Relaxed structures from a DFT study of Al(CH3)2Cp adsorbed on Al/Ni-terminated NiAl(110)

They can include metastable forms and reference structures, such as a clean host or a free molecule. Learned potentials proposed many of the starting structures, and made any amorphous part.

A slab (Al33C7H11Ni32), relaxed in rev-vdW-DF2 with the first 32 atoms held:
83
Lattice="9.9787 0 0 -3.3262 9.408 0 0 0 22.5" pbc="T T F"
Ni 0 0 6
Al 2.495 0 6
Ni 4.989 0 6
Al 7.484 0 6
Al -0.832 2.352 6
Ni 1.663 2.352 6
Al 4.158 2.352 6
Ni 6.652 2.352 6
Ni -1.663 4.704 6
Al 0.832 4.704 6
Ni 3.326 4.704 6
Al 5.821 4.704 6
Al -2.495 7.056 6
Ni 0 7.056 6
Al 2.495 7.056 6
Ni 4.989 7.056 6
Al 0.832 1.176 8.037
Ni 3.326 1.176 8.037
Al 5.821 1.176 8.037
Ni 8.316 1.176 8.037
Ni 0 3.528 8.037
Al 2.495 3.528 8.037
Ni 4.989 3.528 8.037
Al 7.484 3.528 8.037
Al -0.832 5.88 8.037
Ni 1.663 5.88 8.037
Al 4.158 5.88 8.037
Ni 6.653 5.88 8.037
Ni -1.663 8.232 8.037
Al 0.832 8.232 8.037
Ni 3.326 8.232 8.037
Al 5.821 8.232 8.037
Al 2.51 0 10.045
Al 4.173 2.342 10.017
Ni 1.692 2.364 10.012
Ni -1.653 4.709 10.011
Al 0.83 4.705 10.036
Ni 3.325 4.673 10.012
Al 5.826 4.689 10.045
Ni -0.001 7.044 10.011
Al -2.493 7.054 10.039
Ni 5.032 0.004 10.096
Ni 9.963 0.021 10.075
Al -0.829 2.348 10.081
Ni 6.663 2.31 10.096
Al 2.499 7.055 10.081
Ni 4.964 7.064 10.075
Al 4.171 9.398 10.138
Ni 3.369 1.235 11.978
Ni 4.949 3.469 11.978
Ni 0.031 3.573 11.972
Ni 1.631 5.835 11.972
Ni 6.665 5.869 11.956
Ni -1.649 8.223 11.956
Al 0.916 1.203 12.084
Al 2.472 3.544 12.147
Al 7.501 3.566 12.084
Al 4.16 5.792 12.085
Al 0.802 8.204 12.083
Al 5.875 8.193 12.094
Al 5.843 1.16 12.185
Ni 8.425 1.211 12.166
Al -0.838 5.884 12.184
Ni 3.329 8.117 12.167
C 8.561 0.151 14.042
C 4.375 8.342 14.043
C 7.702 1.299 14.13
C 3.006 8.769 14.132
Al 4.358 2.185 14.215
C 6.286 0.847 14.301
H 9.562 0.133 14.481
H 4.726 7.404 14.481
H 8.04 2.231 14.586
H 2.24 8.139 14.588
H 2.962 0.028 14.921
H 5.871 4.261 14.922
C 3.137 1.042 15.309
H 5.889 1.13 15.296
C 4.984 3.736 15.307
H 2.152 1.534 15.381
H 4.171 4.48 15.374
H 3.538 0.963 16.336
H 5.196 3.392 16.336

A slab (Al33C7H11Ni32), relaxed in rev-vdW-DF2 with the first 32 atoms held:
83
Lattice="9.9787 0 0 -3.3262 9.408 0 0 0 22.5" pbc="T T F"
Ni 0 0 6
Al 2.495 0 6
Ni 4.989 0 6
Al 7.484 0 6
Al -0.832 2.352 6
Ni 1.663 2.352 6
Al 4.158 2.352 6
Ni 6.652 2.352 6
Ni -1.663 4.704 6
Al 0.832 4.704 6
Ni 3.326 4.704 6
Al 5.821 4.704 6
Al -2.495 7.056 6
Ni 0 7.056 6
Al 2.495 7.056 6
Ni 4.989 7.056 6
Al 0.832 1.176 8.037
Ni 3.326 1.176 8.037
Al 5.821 1.176 8.037
Ni 8.316 1.176 8.037
Ni 0 3.528 8.037
Al 2.495 3.528 8.037
Ni 4.989 3.528 8.037
Al 7.484 3.528 8.037
Al -0.832 5.88 8.037
Ni 1.663 5.88 8.037
Al 4.158 5.88 8.037
Ni 6.653 5.88 8.037
Ni -1.663 8.232 8.037
Al 0.832 8.232 8.037
Ni 3.326 8.232 8.037
Al 5.821 8.232 8.037
Al 7.477 0.006 10.05
Al 9.147 2.338 10.044
Ni 6.653 2.361 10.017
Ni -1.66 4.702 10.022
Al 0.842 4.703 10.037
Ni 3.346 4.729 10.001
Al 5.828 4.71 10.045
Al 7.474 7.042 10.019
Ni -0.02 7.061 10.034
Al 2.491 7.069 10.044
Ni 4.991 7.065 10.036
Ni -3.315 9.393 10.048
Al 2.497 0.014 10.134
Ni 4.975 0.005 10.062
Ni 1.649 2.319 10.092
Al 4.143 2.339 10.095
Ni 0.009 3.5 11.938
Ni 8.333 1.183 11.974
Al 2.516 3.597 12.047
Ni 5.027 3.577 11.965
Ni 1.676 5.903 11.96
Ni 6.668 5.895 11.982
Ni -1.738 8.1 11.994
Ni 3.306 8.236 11.979
Al 5.862 1.196 12.124
Al -0.791 5.83 12.142
Al 5.787 8.246 12.146
Ni 3.351 1.196 12.154
Al 7.497 3.526 12.156
Al 4.16 5.892 12.162
Al 0.801 8.218 12.15
Al 0.831 1.121 12.306
H 3.805 2.147 14.35
Al -2.221 7.149 14.28
C 3.021 1.395 14.455
H 1.154 2.683 14.479
C 1.604 1.694 14.588
H -1.123 4.777 14.868
C 3.227 0.116 15.013
H 0.142 6.023 14.956
H 5.246 7.798 14.966
C -0.932 5.833 15.118
H 0.869 9.039 15.145
C 0.987 0.604 15.217
H 5.593 6.074 15.188
C 6.026 7.085 15.277
H -0.068 0.537 15.479
C -1.35 9.012 15.452
H -1.126 5.936 16.203
H -1.446 8.211 16.187
H 6.228 7.263 16.349

A slab (Al33C7H11Ni32), relaxed in rev-vdW-DF2 with the first 32 atoms held:
83
Lattice="9.9787 0 0 -3.3262 9.408 0 0 0 22.5" pbc="T T F"
Ni 0 0 6
Al 2.495 0 6
Ni 4.989 0 6
Al 7.484 0 6
Al -0.832 2.352 6
Ni 1.663 2.352 6
Al 4.158 2.352 6
Ni 6.652 2.352 6
Ni -1.663 4.704 6
Al 0.832 4.704 6
Ni 3.326 4.704 6
Al 5.821 4.704 6
Al -2.495 7.056 6
Ni 0 7.056 6
Al 2.495 7.056 6
Ni 4.989 7.056 6
Al 0.832 1.176 8.037
Ni 3.326 1.176 8.037
Al 5.821 1.176 8.037
Ni 8.316 1.176 8.037
Ni 0 3.528 8.037
Al 2.495 3.528 8.037
Ni 4.989 3.528 8.037
Al 7.484 3.528 8.037
Al -0.832 5.88 8.037
Ni 1.663 5.88 8.037
Al 4.158 5.88 8.037
Ni 6.653 5.88 8.037
Ni -1.663 8.232 8.037
Al 0.832 8.232 8.037
Ni 3.326 8.232 8.037
Al 5.821 8.232 8.037
Ni 4.988 0.007 10.035
Ni 6.655 2.35 10.03
Al 5.823 4.708 10.048
Ni 8.312 4.698 10.017
Al 7.484 7.048 10.046
Ni -0.002 7.054 10.021
Al 2.504 7.055 10.035
Ni 4.996 7.059 10.024
Ni -3.318 9.406 10.033
Al 4.165 9.405 10.048
Ni 1.687 2.347 10.102
Al -0.819 2.35 10.055
Al 4.165 2.353 10.061
Al 0.83 4.687 10.068
Ni 3.318 4.687 10.063
Al -0.83 9.403 10.058
Ni 1.694 5.891 11.945
Ni 3.36 1.158 12.023
Ni 8.328 1.162 11.966
Ni 0.018 3.481 11.994
Ni 5.013 3.541 11.971
Ni 6.669 5.871 11.979
Ni -1.67 8.197 11.966
Ni 3.338 8.222 11.96
Al 7.492 3.522 12.135
Al -0.82 5.863 12.123
Al 4.186 5.889 12.146
Al 0.842 8.213 12.126
Al 0.864 1.137 12.199
Al 5.84 1.168 12.164
Al 5.828 8.224 12.169
Al 2.538 3.508 12.323
Al 3.888 0.751 14.429
H -0.305 3.283 14.441
H 1.76 5.034 14.462
C 0.722 3.049 14.728
C 1.833 3.968 14.684
H 6.514 0.679 14.907
H 0.789 7.538 14.864
H 5.971 2.375 14.952
H -0.914 8.033 14.982
C 5.669 1.338 15.169
C 0.12 8.354 15.188
C 1.158 1.86 15.303
C 2.936 3.34 15.283
H 0.546 0.982 15.508
H 3.912 3.79 15.457
C 2.552 2.009 15.639
H 5.544 1.253 16.266
H 0.246 8.435 16.285
H 3.022 1.461 16.463

A slab (Al33C7H11Ni32), relaxed in rev-vdW-DF2 with the first 32 atoms held:
83
Lattice="9.9787 0 0 -3.3262 9.408 0 0 0 22.5" pbc="T T F"
Ni 0 0 6
Al 2.495 0 6
Ni 4.989 0 6
Al 7.484 0 6
Al -0.832 2.352 6
Ni 1.663 2.352 6
Al 4.158 2.352 6
Ni 6.652 2.352 6
Ni -1.663 4.704 6
Al 0.832 4.704 6
Ni 3.326 4.704 6
Al 5.821 4.704 6
Al -2.495 7.056 6
Ni 0 7.056 6
Al 2.495 7.056 6
Ni 4.989 7.056 6
Al 0.832 1.176 8.037
Ni 3.326 1.176 8.037
Al 5.821 1.176 8.037
Ni 8.316 1.176 8.037
Ni 0 3.528 8.037
Al 2.495 3.528 8.037
Ni 4.989 3.528 8.037
Al 7.484 3.528 8.037
Al -0.832 5.88 8.037
Ni 1.663 5.88 8.037
Al 4.158 5.88 8.037
Ni 6.653 5.88 8.037
Ni -1.663 8.232 8.037
Al 0.832 8.232 8.037
Ni 3.326 8.232 8.037
Al 5.821 8.232 8.037
Ni 0 0.005 10.022
Al 2.509 0.001 10.035
Al 4.154 2.349 10.033
Ni 1.64 2.364 10.034
Ni 3.329 4.7 10.019
Al 2.489 7.046 10.039
Ni -0.004 7.052 10.042
Ni 4.979 7.07 10.024
Ni 1.679 9.403 10.019
Al 7.507 0.036 10.118
Al 9.12 2.318 10.104
Ni 6.661 2.359 10.064
Ni -1.656 4.693 10.071
Al 0.832 4.708 10.062
Al 5.824 4.72 10.072
Al 7.482 7.039 10.058
Ni -1.635 8.233 11.946
Ni 3.31 8.18 11.95
Ni 3.341 1.178 11.962
Ni -0.016 3.512 12.007
Ni 4.967 3.498 11.959
Ni 1.677 5.884 11.986
Ni 6.683 5.886 12.036
Al 0.887 1.147 12.082
Al 5.799 1.161 12.113
Al 4.151 5.862 12.132
Al 5.843 8.229 12.067
Al 2.489 3.531 12.155
Al 7.46 3.55 12.15
Al -0.784 5.869 12.224
Al 0.844 8.236 12.164
Ni 8.337 1.206 12.366
Al -0.554 2.496 14.178
H 6.362 6.194 14.281
H 4.411 9.211 14.318
C 7.967 0.863 14.485
C 7.196 5.574 14.622
H -1.113 7.07 14.808
H 7.044 1.336 14.851
C -1.46 6.044 14.924
H 1.484 1.034 15.003
H 6.2 3.623 14.963
C 7.104 4.23 14.993
H 8.679 0.815 15.339
C 1.015 1.985 15.305
H 1.801 2.757 15.254
C 8.383 3.827 15.524
C -0.75 4.996 15.501
H 0.277 5.039 15.861
H 8.469 3.059 16.301
H 0.716 1.883 16.364
